Relaxed structures from a DFT study of interstitial B at the Σ5 (210)[001] symmetric tilt grain boundary in fluorite NiSi2

They can include metastable forms and reference structures, such as a clean host or a free molecule. Learned potentials proposed many of the starting structures, and made any amorphous part.

A periodic cell (1 B, 84 Ni and 168 Si atoms), relaxed in r2SCAN with the first 42 atoms held:
253
Lattice="10.7722 0 0 5.3861 12.0437 0 0 0 25.7388" pbc="T T T"
Si 12.147 4.046 0.102
Si 4.014 4.057 0.12
Ni 2.696 5.966 0.09
Si 9.455 10.068 0.102
Si 12.093 10.079 0.12
Ni 10.775 11.988 0.09
Si 9.263 4.115 0.163
Si 6.57 10.136 0.163
Si 6.797 3.93 0.279
Si 14.876 9.952 0.279
Ni 10.621 0.058 0.409
Ni 7.928 6.08 0.409
Si 1.195 1.73 1.262
Si 4.316 1.717 1.298
Si 9.155 1.817 1.287
Si 12.395 7.739 1.298
Si 6.462 7.84 1.287
Si 9.274 7.751 1.262
Ni 6.696 1.787 1.36
Ni 4.003 7.809 1.36
Ni 10.716 3.628 1.915
Ni 8.023 9.65 1.915
Ni 5.268 3.761 1.99
Ni 13.347 9.783 1.99
Si 3.988 5.501 23.761
Si 6.817 5.533 23.784
Si 9.336 5.643 23.813
Si 12.13 5.596 23.805
Si 12.068 11.523 23.761
Si 9.437 11.618 23.805
Si 14.896 11.555 23.784
Si 6.643 11.665 23.813
Ni 5.478 3.757 24.126
Ni 10.667 3.772 24.136
Ni 7.974 9.794 24.136
Ni 13.557 9.779 24.126
Si 9.615 1.795 24.716
Si 6.922 7.817 24.716
Si 6.573 1.77 24.83
Si 3.88 7.792 24.83
Si 2.765 2.062 25.245
Si 10.844 8.084 25.245
Si 12.139 5.444 2.306
Si 3.983 5.64 2.287
Si 9.445 11.464 2.305
Si 12.062 11.663 2.29
Si 6.72 5.472 2.42
Si 9.371 5.472 2.355
Si 6.678 11.494 2.354
Si 14.797 11.496 2.419
Ni 2.701 1.207 3.011
Ni 10.778 7.23 3.01
Ni 8.153 1.219 3.22
Ni 5.457 7.235 3.222
Si 6.714 2.992 3.594
Si 12.115 3.007 3.645
Si 9.419 9.03 3.639
Si 14.792 9.012 3.595
Si 4.009 3.028 3.689
Si 9.456 3.015 3.736
Si 6.755 9.039 3.727
Si 12.088 9.048 3.69
Ni 2.657 4.865 4.141
Ni 10.732 10.887 4.144
Ni 8.102 4.839 4.194
Ni 5.405 10.862 4.188
Si 1.383 0.582 4.829
Si 4.018 0.604 4.83
Si 9.465 6.606 4.831
Si 12.104 6.626 4.825
Si 6.725 0.577 4.865
Si 9.466 0.578 4.9
Si 4.035 6.596 4.877
Si 6.766 6.594 4.902
Ni 5.374 2.378 5.481
Ni 10.845 2.376 5.503
Ni 8.137 8.404 5.485
Ni 13.456 8.399 5.483
Si 4.023 4.212 5.982
Si 6.745 4.179 5.985
Si 9.458 4.194 5.998
Si 12.161 4.219 6.003
Si 6.75 10.221 5.997
Si 9.454 10.24 5.996
Si 12.106 10.234 5.981
Si 14.816 10.208 5.981
Ni 10.8 5.985 6.636
Ni 8.089 12.007 6.64
Ni 5.383 5.953 6.683
Ni 13.464 11.985 6.662
Si 9.447 1.73 7.247
Si 6.738 7.763 7.222
Si 9.465 7.776 7.236
Si 6.735 1.743 7.258
Si 1.377 1.757 7.281
Si 4.056 1.758 7.282
Si 4.036 7.767 7.277
Si 12.155 7.774 7.294
Ni 8.117 3.563 7.745
Ni 5.398 9.595 7.744
Ni 2.725 3.598 7.789
Ni 10.796 9.604 7.77
Si 6.746 5.311 8.445
Si 9.461 5.353 8.411
Si 12.129 5.366 8.439
Si 6.746 11.386 8.423
Si 9.432 11.386 8.424
Si 4.103 5.328 8.531
Si 14.803 11.347 8.46
Si 12.157 11.357 8.486
Ni 10.767 1.095 9.049
Ni 8.083 7.129 8.99
Ni 5.398 1.093 9.064
Ni 13.5 7.117 9.102
Si 6.761 8.98 9.509
Si 9.424 8.988 9.547
Si 6.785 2.877 9.58
Si 9.44 2.915 9.571
Si 1.33 2.964 9.565
Si 4.065 2.961 9.647
Si 4.073 8.968 9.634
Si 12.138 8.992 9.637
Ni 10.768 4.737 10.249
Ni 8.088 10.773 10.232
Ni 5.516 4.668 10.325
Ni 13.501 10.753 10.272
Si 6.821 6.526 10.829
Si 9.423 6.555 10.777
Si 6.681 0.398 10.947
Si 1.272 0.494 10.913
Si 4.079 0.497 10.876
Si 4.06 6.431 10.95
Si 12.171 6.537 10.902
Si 9.525 0.374 10.961
Ni 8.143 2.211 11.291
Ni 2.615 2.265 11.254
Ni 5.5 8.288 11.252
Ni 10.7 8.298 11.254
Si 9.088 4.343 11.834
Si 6.564 10.244 11.849
Si 12.357 4.273 11.941
B 7.092 4.895 12.018
Si 9.556 10.242 11.963
Si 5.23 3.834 12.379
Si 13.387 9.979 12.376
Si 4.008 1.856 13.003
Si 6.649 1.889 13.008
Si 9.601 1.889 13.018
Ni 13.5 6.108 12.987
Si 4.028 8.026 12.97
Si 12.145 7.987 12.998
Ni 10.725 12.036 12.957
Si 1.247 2.126 13.135
Si 6.863 7.99 13.062
Si 9.387 8.093 13.161
Ni 5.564 11.947 13.254
Ni 8.144 6.075 13.536
Si 9.732 4.225 14.115
Si 6.866 4.281 14.143
Si 14.95 10.325 14.14
Ni 12.145 4.248 14.195
Si 3.765 4.311 14.162
Si 6.999 10.225 14.175
Ni 9.442 10.23 14.243
Si 11.842 10.321 14.176
Ni 2.801 2.269 14.85
Ni 8.141 2.42 14.753
Ni 5.415 8.442 14.814
Ni 10.904 8.291 14.876
Si 4.08 0.366 15.182
Si 6.71 0.585 15.19
Si 9.484 0.563 15.208
Si 12.177 6.407 15.16
Si 4.021 6.608 15.173
Si 1.353 0.556 15.287
Si 6.743 6.607 15.313
Si 9.459 6.592 15.369
Ni 5.375 4.806 15.872
Ni 13.451 10.862 15.886
Ni 10.716 4.802 16.09
Ni 7.998 10.831 16.105
Si 1.366 3.028 16.473
Si 6.745 3.01 16.526
Si 9.438 9.051 16.475
Si 14.801 9.058 16.532
Si 4.065 2.993 16.557
Si 9.402 3.015 16.588
Si 6.706 9.031 16.623
Si 12.156 9.03 16.573
Ni 5.417 1.157 17.014
Ni 13.504 7.182 17.012
Ni 10.743 1.185 17.057
Ni 8.057 7.218 17.119
Si 4.048 5.411 17.698
Si 6.702 5.431 17.701
Si 12.133 5.443 17.749
Si 12.13 11.442 17.712
Si 14.774 11.463 17.71
Si 9.393 5.443 17.771
Si 6.686 11.471 17.782
Si 9.429 11.466 17.754
Ni 2.705 3.637 18.356
Ni 8.024 3.64 18.37
Ni 5.319 9.666 18.381
Ni 10.783 9.662 18.358
Si 1.334 1.838 18.862
Si 4.055 1.806 18.859
Si 6.704 1.8 18.872
Si 9.402 1.822 18.875
Si 4.011 7.819 18.873
Si 12.133 7.825 18.859
Si 6.701 7.853 18.903
Si 9.421 7.865 18.892
Ni 8.058 0.032 19.513
Ni 2.692 0.062 19.543
Ni 5.366 6.046 19.5
Ni 10.775 6.077 19.539
Si 6.706 4.264 20.14
Si 9.411 4.287 20.118
Si 12.119 4.269 20.148
Si 6.717 10.313 20.124
Si 14.777 10.29 20.146
Si 4.02 4.251 20.162
Si 9.422 10.293 20.151
Si 12.1 10.276 20.165
Ni 5.373 2.42 20.643
Ni 10.747 2.451 20.625
Ni 13.449 8.44 20.643
Ni 8.051 8.481 20.644
Si 6.726 0.645 21.313
Si 1.347 0.702 21.338
Si 9.4 0.664 21.299
Si 4.032 6.662 21.307
Si 6.708 6.682 21.296
Si 9.427 6.724 21.335
Si 4.005 0.677 21.371
Si 12.085 6.695 21.372
Ni 2.677 4.901 21.95
Ni 8.073 4.927 21.901
Ni 10.756 10.925 21.95
Ni 5.377 10.95 21.903
Si 6.744 3.058 22.427
Si 9.396 3.098 22.41
Si 6.699 9.123 22.418
Si 14.822 9.079 22.427
Si 4.042 3.05 22.511
Si 12.078 3.085 22.508
Si 9.386 9.11 22.515
Si 12.119 9.072 22.512
Ni 2.654 1.31 23.137
Ni 8.07 1.27 23.111
Ni 5.375 7.289 23.107
Ni 10.733 7.331 23.136

A slab (1 B, 84 Ni and 168 Si atoms), relaxed in r2SCAN with the first 42 atoms held:
253
Lattice="10.7722 0 0 5.3861 12.0437 0 0 0 38.74" pbc="T T F"
Si 4.012 5.509 17.195
Si 6.872 5.541 17.186
Si 9.374 5.605 17.165
Si 12.158 5.59 17.237
Si 12.091 11.531 17.195
Si 6.681 11.626 17.165
Si 9.465 11.612 17.237
Si 14.951 11.562 17.186
Ni 5.518 3.776 17.561
Ni 10.69 3.77 17.592
Ni 7.997 9.792 17.592
Ni 13.597 9.798 17.561
Si 9.658 1.778 18.172
Si 6.965 7.8 18.172
Si 6.601 1.78 18.279
Si 3.908 7.803 18.279
Si 2.777 2.06 18.673
Si 10.856 8.082 18.673
Si 12.164 4.05 19.293
Si 4.039 4.059 19.288
Ni 2.717 5.968 19.281
Si 9.471 10.072 19.293
Si 12.118 10.081 19.288
Ni 10.796 11.989 19.281
Si 9.286 4.133 19.361
Si 6.593 10.155 19.361
Si 6.804 3.947 19.474
Si 14.883 9.969 19.474
Ni 10.624 0.05 19.753
Ni 7.931 6.073 19.753
Si 1.223 1.742 20.458
Si 4.324 1.721 20.476
Ni 6.716 1.801 20.549
Si 9.167 1.834 20.487
Si 12.403 7.743 20.476
Ni 4.023 7.823 20.549
Si 9.302 7.764 20.458
Si 6.474 7.856 20.487
Ni 10.736 3.636 21.116
Ni 8.043 9.658 21.116
Ni 5.267 3.76 21.173
Ni 13.346 9.782 21.173
Si 9.429 1.753 6.494
Si 9.56 7.624 6.474
Si 7.238 8.017 6.719
Si 1.046 2.149 6.785
Ni 10.789 0.061 7.133
Ni 8.205 5.868 7.115
Si 9.736 4.078 7.493
B 2.904 5.575 7.546
Ni 8.905 9.572 7.491
Si 6.775 10.303 7.52
Si 4.178 4.05 7.558
Si 6.641 4.186 7.553
Si 12.321 10.163 7.562
Si 14.8 10.252 7.555
Ni 12.229 4.21 7.696
Ni 10.983 8.328 8.134
Ni 2.876 2.262 8.207
Ni 7.979 2.339 8.164
Ni 5.453 8.451 8.175
Si 6.655 0.437 8.524
Si 4.141 0.445 8.641
Si 12.177 6.442 8.579
Si 6.745 6.543 8.725
Si 4.114 6.657 8.702
Si 1.441 0.578 8.794
Si 9.379 0.586 8.786
Si 9.523 6.587 8.791
Ni 5.391 4.845 9.497
Ni 10.731 4.781 9.531
Ni 8.11 10.833 9.453
Ni 13.514 10.841 9.512
Si 9.469 9.012 9.75
Si 1.409 3.022 9.858
Si 6.734 3.028 9.913
Si 9.389 2.973 9.9
Si 4.062 9.009 9.905
Si 6.771 9.039 9.945
Si 12.167 9.033 9.918
Si 4.092 2.977 9.956
Ni 5.448 1.189 10.535
Ni 13.472 7.209 10.52
Ni 10.802 1.222 10.561
Ni 8.096 7.225 10.559
Si 6.75 11.442 11.146
Si 9.476 11.463 11.135
Si 4.037 5.442 11.173
Si 6.76 5.439 11.18
Si 9.427 5.435 11.195
Si 12.145 5.427 11.164
Si 12.133 11.45 11.169
Si 14.849 11.471 11.192
Ni 10.78 9.644 11.748
Ni 2.731 3.626 11.782
Ni 8.089 3.618 11.762
Ni 5.394 9.635 11.757
Si 1.364 1.846 12.324
Si 4.077 1.807 12.304
Si 6.755 1.807 12.313
Si 9.445 1.831 12.324
Si 4.046 7.833 12.304
Si 6.751 7.845 12.324
Si 12.135 7.839 12.294
Si 9.446 7.861 12.318
Ni 2.717 0.043 12.938
Ni 8.091 0.038 12.975
Ni 5.394 6.062 12.967
Ni 10.804 6.068 12.975
Si 6.732 4.252 13.527
Si 9.457 4.266 13.525
Si 6.764 10.285 13.517
Si 14.816 10.272 13.528
Si 4.059 4.249 13.582
Si 12.138 4.256 13.567
Si 9.44 10.278 13.553
Si 12.129 10.269 13.561
Ni 5.408 2.425 14.088
Ni 10.777 2.452 14.104
Ni 13.479 8.448 14.08
Ni 8.086 8.47 14.101
Si 1.38 0.689 14.743
Si 9.429 0.664 14.745
Si 4.058 6.672 14.75
Si 6.735 6.688 14.742
Si 6.756 0.648 14.755
Si 4.039 0.67 14.77
Si 9.458 6.715 14.754
Si 12.121 6.699 14.787
Ni 8.094 4.906 15.273
Ni 5.408 10.927 15.274
Ni 2.703 4.898 15.369
Ni 10.781 10.917 15.359
Si 4.078 3.056 15.945
Si 6.773 3.056 15.86
Si 9.421 3.098 15.86
Si 4.079 9.08 15.855
Si 6.73 9.119 15.859
Si 12.156 9.078 15.943
Si 12.107 3.086 15.957
Si 9.414 9.11 15.955
Ni 2.69 1.304 16.552
Ni 8.097 1.273 16.566
Ni 5.4 7.294 16.561
Ni 10.766 7.328 16.56
Si 12.157 5.449 21.507
Si 4.002 5.647 21.487
Si 9.464 11.471 21.508
Si 12.081 11.669 21.487
Si 9.384 5.471 21.585
Si 6.69 11.493 21.585
Si 6.712 5.463 21.666
Si 14.791 11.486 21.666
Ni 2.715 1.215 22.196
Ni 10.795 7.237 22.196
Ni 8.157 1.229 22.425
Ni 5.464 7.25 22.425
Si 1.355 3.011 22.843
Si 6.721 3.005 22.783
Si 9.435 9.033 22.842
Si 14.801 9.027 22.783
Si 4.016 3.033 22.877
Si 9.463 3.027 22.934
Si 6.77 9.049 22.933
Si 12.095 9.054 22.877
Ni 8.104 4.832 23.442
Ni 2.672 4.867 23.363
Ni 5.411 10.854 23.442
Ni 10.752 10.889 23.364
Si 1.388 0.596 24.016
Si 4.038 0.62 24.006
Si 9.468 6.618 24.016
Si 12.117 6.642 24.007
Si 6.736 0.591 24.078
Si 9.473 0.592 24.11
Si 4.043 6.613 24.078
Si 6.78 6.613 24.109
Ni 5.386 2.394 24.643
Ni 13.466 8.416 24.643
Ni 10.85 2.389 24.691
Ni 8.157 8.411 24.69
Si 4.048 4.213 25.195
Si 6.739 4.181 25.232
Si 9.46 4.191 25.241
Si 12.16 4.219 25.221
Si 6.767 10.213 25.241
Si 9.467 10.241 25.221
Si 12.127 10.235 25.195
Si 14.818 10.203 25.232
Ni 10.803 6.005 25.79
Ni 8.11 12.026 25.789
Ni 5.392 5.979 25.869
Ni 13.471 12 25.869
Si 4.072 1.769 26.445
Si 12.151 7.791 26.446
Si 1.394 1.757 26.468
Si 6.736 1.776 26.458
Si 9.443 1.756 26.452
Si 4.044 7.798 26.458
Si 6.75 7.778 26.451
Si 9.473 7.779 26.468
Ni 2.746 3.577 27.003
Ni 8.096 3.551 27.009
Ni 5.403 9.573 27.009
Ni 10.825 9.599 27.004
Si 9.423 5.381 27.587
Si 12.162 5.386 27.581
Si 6.73 11.403 27.587
Si 9.469 11.408 27.581
Si 6.748 5.34 27.677
Si 4.068 5.363 27.678
Si 12.147 11.385 27.678
Si 14.827 11.361 27.677
Ni 10.784 1.12 28.191
Ni 5.408 1.159 28.22
Ni 8.091 7.142 28.191
Ni 13.488 7.181 28.22
Si 1.337 2.936 28.802
Si 9.416 8.958 28.802
Si 4.051 2.944 28.889
Si 9.451 2.913 28.853
Si 6.758 8.935 28.853
Si 12.13 8.966 28.889
Si 6.77 2.967 28.96
Si 4.077 8.989 28.96
Ni 10.787 4.752 29.221
Ni 8.094 10.773 29.221
Ni 5.402 4.742 29.411
Ni 13.481 10.764 29.411
Si 3.984 0.49 29.996
Si 6.825 0.529 30.021
Si 12.063 6.512 29.996
Si 4.132 6.551 30.021
Si 9.498 0.49 30.105
Si 6.805 6.512 30.105
Si 1.238 0.382 30.211
Si 9.317 6.404 30.212
Ni 2.581 2.253 30.549
Ni 10.66 8.275 30.549
Ni 8.193 2.323 30.627
Ni 5.5 8.345 30.627
Si 9.596 4.1 31.179
Si 12.042 4.114 31.16
Si 6.903 10.122 31.179
Si 9.349 10.136 31.161
Si 4.048 4.04 31.254
Si 12.127 10.062 31.254
Ni 2.7 5.903 31.626
Ni 10.779 11.925 31.626
Si 6.528 1.871 32.075
Si 3.835 7.893 32.075
Si 4.155 1.775 32.237
Si 12.234 7.796 32.237

A slab (84 Ni and 168 Si atoms), relaxed in r2SCAN with the first 42 atoms held:
252
Lattice="10.7722 0 0 5.3861 12.0437 0 0 0 38.74" pbc="T T F"
Si 4.012 5.509 17.195
Si 6.872 5.541 17.186
Si 9.374 5.605 17.165
Si 12.158 5.59 17.237
Si 12.091 11.531 17.195
Si 6.681 11.626 17.165
Si 9.465 11.612 17.237
Si 14.951 11.562 17.186
Ni 5.518 3.776 17.561
Ni 10.69 3.77 17.592
Ni 7.997 9.792 17.592
Ni 13.597 9.798 17.561
Si 9.658 1.778 18.172
Si 6.965 7.8 18.172
Si 6.601 1.78 18.279
Si 3.908 7.803 18.279
Si 2.777 2.06 18.673
Si 10.856 8.082 18.673
Si 12.164 4.05 19.293
Si 4.039 4.059 19.288
Ni 2.717 5.968 19.281
Si 9.471 10.072 19.293
Si 12.118 10.081 19.288
Ni 10.796 11.989 19.281
Si 9.286 4.133 19.361
Si 6.593 10.155 19.361
Si 6.804 3.947 19.474
Si 14.883 9.969 19.474
Ni 10.624 0.05 19.753
Ni 7.931 6.073 19.753
Si 1.223 1.742 20.458
Si 4.324 1.721 20.476
Ni 6.716 1.801 20.549
Si 9.167 1.834 20.487
Si 12.403 7.743 20.476
Ni 4.023 7.823 20.549
Si 9.302 7.764 20.458
Si 6.474 7.856 20.487
Ni 10.736 3.636 21.116
Ni 8.043 9.658 21.116
Ni 5.267 3.76 21.173
Ni 13.346 9.782 21.173
Si 9.412 1.744 6.486
Si 9.543 7.593 6.484
Si 7.215 7.984 6.732
Si 1.013 2.126 6.789
Ni 10.77 0.031 7.129
Ni 8.187 5.842 7.133
Si 9.74 4.059 7.472
Ni 8.88 9.542 7.486
Si 6.747 10.271 7.523
Si 6.579 4.178 7.562
Si 12.311 10.141 7.565
Si 14.784 10.227 7.565
Si 4.064 4.212 7.654
Ni 12.233 4.185 7.709
Ni 10.975 8.305 8.137
Ni 2.849 2.296 8.206
Ni 7.963 2.335 8.164
Ni 5.406 8.393 8.17
Si 6.641 0.433 8.512
Si 4.131 0.478 8.634
Si 12.224 6.42 8.565
Si 4.023 6.561 8.623
Si 1.433 0.581 8.775
Si 9.367 0.575 8.782
Si 6.746 6.529 8.756
Si 9.512 6.584 8.803
Ni 8.101 10.837 9.433
Ni 5.373 4.84 9.53
Ni 10.754 4.78 9.505
Ni 13.498 10.831 9.511
Si 9.464 9.014 9.748
Si 1.407 3.023 9.866
Si 6.718 3.018 9.916
Si 9.392 2.975 9.886
Si 4.063 9.001 9.916
Si 6.76 9.028 9.925
Si 12.156 9.01 9.92
Si 4.092 2.968 9.955
Ni 5.442 1.172 10.539
Ni 13.479 7.192 10.513
Ni 10.795 1.212 10.554
Ni 8.1 7.228 10.569
Si 6.751 11.441 11.139
Si 9.467 11.45 11.126
Si 4.034 5.444 11.195
Si 6.758 5.442 11.188
Si 9.434 5.427 11.175
Si 12.152 5.421 11.156
Si 12.129 11.441 11.171
Si 14.846 11.46 11.183
Ni 2.731 3.615 11.79
Ni 8.092 3.617 11.75
Ni 5.402 9.634 11.755
Ni 10.78 9.636 11.751
Si 1.36 1.836 12.321
Si 4.078 1.8 12.309
Si 6.76 1.801 12.308
Si 9.442 1.824 12.318
Si 4.051 7.825 12.295
Si 6.757 7.845 12.331
Si 12.137 7.83 12.285
Si 9.444 7.857 12.324
Ni 2.718 0.035 12.937
Ni 8.093 0.028 12.975
Ni 5.399 6.061 12.98
Ni 10.805 6.058 12.962
Si 6.739 4.25 13.524
Si 9.457 4.261 13.52
Si 6.764 10.281 13.517
Si 14.822 10.269 13.525
Si 4.06 4.246 13.586
Si 12.139 4.25 13.568
Si 9.441 10.272 13.553
Si 12.129 10.265 13.561
Ni 5.416 2.421 14.086
Ni 10.775 2.446 14.101
Ni 13.483 8.444 14.07
Ni 8.088 8.471 14.109
Si 1.38 0.686 14.74
Si 9.429 0.659 14.743
Si 6.737 6.689 14.748
Si 9.461 6.71 14.747
Si 6.759 0.644 14.755
Si 4.04 0.67 14.767
Si 4.06 6.671 14.755
Si 12.121 6.694 14.779
Ni 8.098 4.904 15.273
Ni 5.409 10.925 15.275
Ni 2.703 4.896 15.372
Ni 10.782 10.917 15.359
Si 4.082 3.054 15.943
Si 6.775 3.055 15.86
Si 9.422 3.096 15.859
Si 4.077 9.078 15.853
Si 6.731 9.118 15.86
Si 12.158 9.077 15.938
Si 12.104 3.086 15.955
Si 9.415 9.111 15.956
Ni 2.69 1.304 16.549
Ni 8.098 1.271 16.565
Ni 5.4 7.295 16.566
Ni 10.768 7.327 16.555
Si 12.157 5.449 21.508
Si 4.002 5.647 21.488
Si 9.464 11.47 21.508
Si 12.081 11.669 21.488
Si 9.384 5.471 21.586
Si 6.691 11.493 21.585
Si 6.713 5.463 21.666
Si 14.791 11.485 21.666
Ni 2.716 1.215 22.196
Ni 10.795 7.237 22.197
Ni 8.158 1.229 22.425
Ni 5.465 7.25 22.425
Si 1.356 3.01 22.843
Si 6.722 3.005 22.783
Si 9.435 9.032 22.843
Si 14.801 9.026 22.783
Si 4.016 3.032 22.877
Si 9.464 3.026 22.934
Si 6.771 9.048 22.934
Si 12.096 9.054 22.877
Ni 8.105 4.831 23.443
Ni 2.673 4.866 23.365
Ni 5.412 10.853 23.442
Ni 10.752 10.888 23.365
Si 1.39 0.595 24.017
Si 4.038 0.619 24.007
Si 9.469 6.617 24.017
Si 12.117 6.641 24.007
Si 6.737 0.59 24.079
Si 9.473 0.591 24.11
Si 4.044 6.612 24.08
Si 6.78 6.612 24.11
Ni 5.387 2.394 24.644
Ni 13.467 8.415 24.644
Ni 10.851 2.388 24.692
Ni 8.158 8.409 24.692
Si 4.049 4.212 25.196
Si 6.74 4.18 25.233
Si 9.461 4.19 25.242
Si 12.161 4.218 25.222
Si 6.768 10.212 25.242
Si 9.468 10.24 25.222
Si 12.128 10.234 25.196
Si 14.819 10.202 25.233
Ni 10.804 6.003 25.791
Ni 8.111 12.025 25.79
Ni 5.393 5.977 25.871
Ni 13.473 11.999 25.87
Si 4.073 1.768 26.447
Si 12.152 7.789 26.447
Si 1.395 1.756 26.469
Si 6.737 1.775 26.459
Si 9.445 1.755 26.453
Si 4.045 7.797 26.459
Si 6.752 7.776 26.453
Si 9.474 7.778 26.469
Ni 8.097 3.549 27.01
Ni 2.747 3.575 27.005
Ni 5.404 9.571 27.01
Ni 10.826 9.597 27.005
Si 9.425 5.379 27.588
Si 12.163 5.384 27.582
Si 6.732 11.401 27.588
Si 9.47 11.406 27.582
Si 6.749 5.338 27.679
Si 4.07 5.361 27.68
Si 12.149 11.383 27.68
Si 14.828 11.359 27.679
Ni 10.785 1.118 28.192
Ni 5.41 1.157 28.222
Ni 8.092 7.14 28.192
Ni 13.489 7.179 28.222
Si 1.338 2.934 28.804
Si 9.417 8.956 28.804
Si 4.052 2.941 28.891
Si 9.452 2.911 28.854
Si 6.759 8.932 28.854
Si 12.131 8.963 28.891
Si 6.772 2.965 28.962
Si 4.079 8.987 28.962
Ni 10.789 4.749 29.222
Ni 8.096 10.771 29.222
Ni 5.403 4.74 29.413
Ni 13.482 10.762 29.412
Si 3.986 0.487 29.997
Si 6.826 0.527 30.023
Si 4.133 6.549 30.023
Si 12.065 6.509 29.997
Si 9.499 0.488 30.106
Si 6.806 6.51 30.106
Si 1.239 0.38 30.213
Si 9.318 6.402 30.213
Ni 2.582 2.25 30.551
Ni 8.194 2.321 30.628
Ni 5.501 8.343 30.628
Ni 10.661 8.272 30.551
Si 9.598 4.097 31.181
Si 12.044 4.112 31.163
Si 6.905 10.119 31.181
Si 9.351 10.133 31.162
Si 4.049 4.037 31.256
Si 12.128 10.059 31.255
Ni 2.702 5.9 31.628
Ni 10.781 11.922 31.628
Si 6.529 1.869 32.076
Si 3.836 7.891 32.076
Si 4.156 1.771 32.238
Si 12.236 7.793 32.238
